Relaxed surfaces of BaS8La9Ge2 (R-3m)

Miller indices refer to the conventional cell with roughly a = 8.5 Å, c = 104.7 Å. A slab's termination, or an adsorbate's site, needn't be the most stable one. Unless it was free, the lattice is the bulk crystal's, which may come from another functional.

A (1 0 -1 10) slab with Ba4La36S36 beyond the crystal's formula (Ba14Ge20La126S116), relaxed in r2SCAN:
276
Lattice="8.504 0 0 0 42.656 0 0 0 34.1299" pbc="T T F"
S 2.126 15.431 7.813
S 6.378 15.431 7.813
Ba 0 12.943 7.892
Ba 4.252 12.929 7.946
S 2.131 19.582 7.929
S 6.373 19.582 7.929
S 2.114 2.225 8.043
S 6.39 2.225 8.043
S 2.124 6.387 8.021
S 6.38 6.387 8.021
S 2.106 10.565 7.996
S 6.398 10.565 7.996
S 2.135 23.817 8.037
S 6.369 23.817 8.037
S 2.134 40.662 8.042
S 6.37 40.662 8.042
La 4.252 8.482 8.139
La 0 17.512 8.103
La 4.252 17.509 8.096
La 0 21.717 8.129
S 2.135 27.98 8.074
S 6.369 27.98 8.074
S 2.117 32.195 8.072
S 6.387 32.195 8.072
S 2.126 36.425 8.053
S 6.378 36.425 8.053
La 4.252 0.133 8.163
La 0 30.068 8.198
La 4.252 34.304 8.191
La 0 38.549 8.169
La 0 0.151 8.342
La 4.252 4.311 8.345
La 0 8.44 8.303
La 4.252 21.717 8.278
La 4.252 38.546 8.335
La 0 4.32 8.38
La 0 25.9 8.373
La 4.252 25.902 8.396
La 4.252 30.048 8.376
La 0 34.311 8.351
S 4.252 17.441 10.885
S 0 17.455 10.896
Ge 4.252 0.188 11.041
Ge 4.252 8.531 11.013
La 2.118 10.652 11.03
La 6.386 10.652 11.03
S 0 12.777 10.98
S 4.252 12.769 11.038
Ba 2.125 15.098 10.976
Ba 6.379 15.098 10.976
La 2.143 19.595 10.968
La 6.361 19.595 10.968
Ge 0 21.699 11.017
Ge 0 38.561 11.03
S 0 0.14 11.146
La 2.119 2.253 11.076
La 6.385 2.253 11.076
S 4.252 4.346 11.146
La 2.119 6.444 11.055
La 6.385 6.444 11.055
S 0 8.57 11.106
S 4.252 21.674 11.084
La 2.13 23.776 11.072
La 6.374 23.776 11.072
La 2.136 27.957 11.108
La 6.368 27.957 11.108
Ge 0 30.02 11.08
La 2.12 32.174 11.132
La 6.384 32.174 11.132
Ge 4.252 34.301 11.056
La 2.127 36.432 11.121
La 6.377 36.432 11.121
S 4.252 38.556 11.142
La 2.133 40.688 11.102
La 6.371 40.688 11.102
S 0 25.871 11.178
S 4.252 30.071 11.188
S 0 34.308 11.159
S 2.14 19.583 13.949
S 6.364 19.583 13.949
La 0 0.144 14.042
La 4.252 4.359 14.026
S 2.116 6.466 14.044
S 6.388 6.466 14.044
La 0 8.587 14.012
La 4.252 8.59 14.024
S 2.114 10.71 14.009
S 6.39 10.71 14.009
La 0 12.809 14.05
Ba 0 17.245 14.012
Ba 4.252 17.237 14.011
La 0 21.67 14
La 4.252 21.688 13.962
La 4.252 0.146 14.06
S 2.114 2.259 14.061
S 6.39 2.259 14.061
La 0 4.362 14.058
La 4.252 12.772 14.052
S 2.146 14.883 14.102
S 6.358 14.883 14.102
S 2.121 23.764 14.075
S 6.383 23.764 14.075
La 0 25.873 14.075
La 4.252 25.856 14.12
S 2.144 27.964 14.105
S 6.36 27.964 14.105
La 0 30.069 14.103
La 4.252 30.077 14.089
S 2.124 32.196 14.114
S 6.38 32.196 14.114
La 0 34.313 14.079
La 4.252 34.312 14.1
S 2.127 36.433 14.098
S 6.377 36.433 14.098
La 0 38.554 14.071
La 4.252 38.553 14.057
S 2.127 40.672 14.084
S 6.377 40.672 14.084
Ge 0 4.371 16.975
S 4.252 4.372 17.048
La 2.129 6.494 17.04
La 6.375 6.494 17.04
S 0 8.604 17.029
Ge 4.252 8.605 17.025
La 2.127 10.724 17.016
La 6.377 10.724 17.016
S 4.252 12.846 17.039
S 0 21.656 16.985
S 4.252 21.676 16.953
S 0 0.135 17.064
Ge 4.252 0.137 17.051
La 2.129 2.252 17.058
La 6.375 2.252 17.058
Ge 0 12.852 17.067
La 2.137 14.932 17.075
La 6.367 14.932 17.075
S 4.252 17.033 17.145
Ba 2.126 19.345 17.065
Ba 6.378 19.345 17.065
La 2.115 23.757 17.055
La 6.389 23.757 17.055
S 0 25.843 17.091
Ge 4.252 25.837 17.063
La 2.125 27.965 17.114
La 6.379 27.965 17.114
Ge 0 30.084 17.105
S 4.252 30.086 17.101
La 2.123 32.195 17.09
La 6.381 32.195 17.09
S 0 34.317 17.082
La 2.123 36.437 17.072
La 6.381 36.437 17.072
Ge 0 38.552 17.079
S 4.252 38.554 17.066
La 2.126 40.673 17.065
La 6.378 40.673 17.065
S 0 17.013 17.176
Ge 4.252 34.318 17.155
S 2.125 2.256 20.032
S 6.379 2.256 20.032
La 0 4.377 20.03
S 2.128 6.493 20.016
S 6.376 6.493 20.016
La 0 8.612 20.041
La 4.252 8.62 20.027
S 2.108 10.725 20.025
S 6.396 10.725 20.025
La 0 12.833 20.01
S 2.106 23.807 20.028
S 6.398 23.807 20.028
S 2.125 40.673 20.046
S 6.379 40.673 20.046
La 0 0.137 20.073
La 4.252 0.135 20.059
La 4.252 4.376 20.051
La 4.252 12.816 20.055
S 2.131 14.925 20.055
S 6.373 14.925 20.055
La 4.252 17.019 20.13
Ba 4.252 21.444 20.118
Ba 0 21.452 20.119
La 0 25.917 20.078
La 4.252 25.881 20.08
S 2.138 27.979 20.121
S 6.366 27.979 20.121
La 0 30.1 20.106
La 4.252 30.102 20.118
S 2.136 32.223 20.086
S 6.368 32.223 20.086
La 0 34.33 20.104
La 4.252 34.327 20.072
S 2.138 36.43 20.069
S 6.366 36.43 20.069
La 0 38.543 20.07
La 4.252 38.546 20.088
La 0 17.002 20.168
S 2.112 19.106 20.181
S 6.392 19.106 20.181
S 0 8.618 22.942
S 0 0.133 22.988
La 2.125 2.257 23.009
La 6.379 2.257 23.009
S 4.252 4.382 22.971
La 2.132 6.515 22.998
La 6.372 6.515 22.998
Ge 4.252 8.669 23.05
La 2.116 10.732 23.022
La 6.388 10.732 23.022
S 4.252 12.818 22.952
S 0 17.015 23.046
S 4.252 30.119 23.024
S 0 34.343 22.984
S 4.252 38.55 22.984
La 2.119 40.657 23.028
La 6.385 40.657 23.028
Ge 4.252 0.129 23.1
Ge 0 4.388 23.074
La 2.122 14.913 23.058
La 6.382 14.913 23.058
Ge 4.252 16.991 23.113
S 0 25.92 23.092
La 2.134 28.037 23.1
La 6.37 28.037 23.1
Ge 0 30.158 23.117
La 2.133 32.245 23.075
La 6.371 32.245 23.075
La 2.133 36.436 23.053
La 6.371 36.436 23.053
Ge 0 38.501 23.089
La 2.109 19.094 23.162
La 6.395 19.094 23.162
S 0 21.248 23.245
S 4.252 21.234 23.234
Ba 2.127 23.591 23.154
Ba 6.377 23.591 23.154
S 4.252 25.912 23.15
La 0 12.787 25.734
La 4.252 34.369 25.75
La 0 0.143 25.795
La 4.252 4.378 25.779
La 0 8.642 25.754
La 4.252 12.789 25.757
La 4.252 30.249 25.827
La 0 34.378 25.785
La 4.252 38.539 25.788
La 0 4.386 25.939
La 4.252 8.621 25.932
La 0 16.972 25.851
La 4.252 0.14 25.961
La 4.252 16.973 26.001
La 0 21.18 26.034
La 4.252 21.177 26.027
La 0 30.207 25.991
La 0 38.556 25.967
S 2.126 2.264 26.077
S 6.378 2.264 26.077
S 2.135 6.494 26.058
S 6.369 6.494 26.058
S 2.117 10.709 26.056
S 6.387 10.709 26.056
S 2.117 14.872 26.093
S 6.387 14.872 26.093
S 2.146 28.124 26.134
S 6.358 28.124 26.134
S 2.128 32.302 26.109
S 6.376 32.302 26.109
S 2.138 36.464 26.087
S 6.366 36.464 26.087
S 2.118 40.683 26.088
S 6.386 40.683 26.088
S 2.121 19.107 26.201
S 6.383 19.107 26.201
Ba 4.252 25.746 26.238
Ba 0 25.76 26.184
S 2.126 23.258 26.317
S 6.378 23.258 26.317
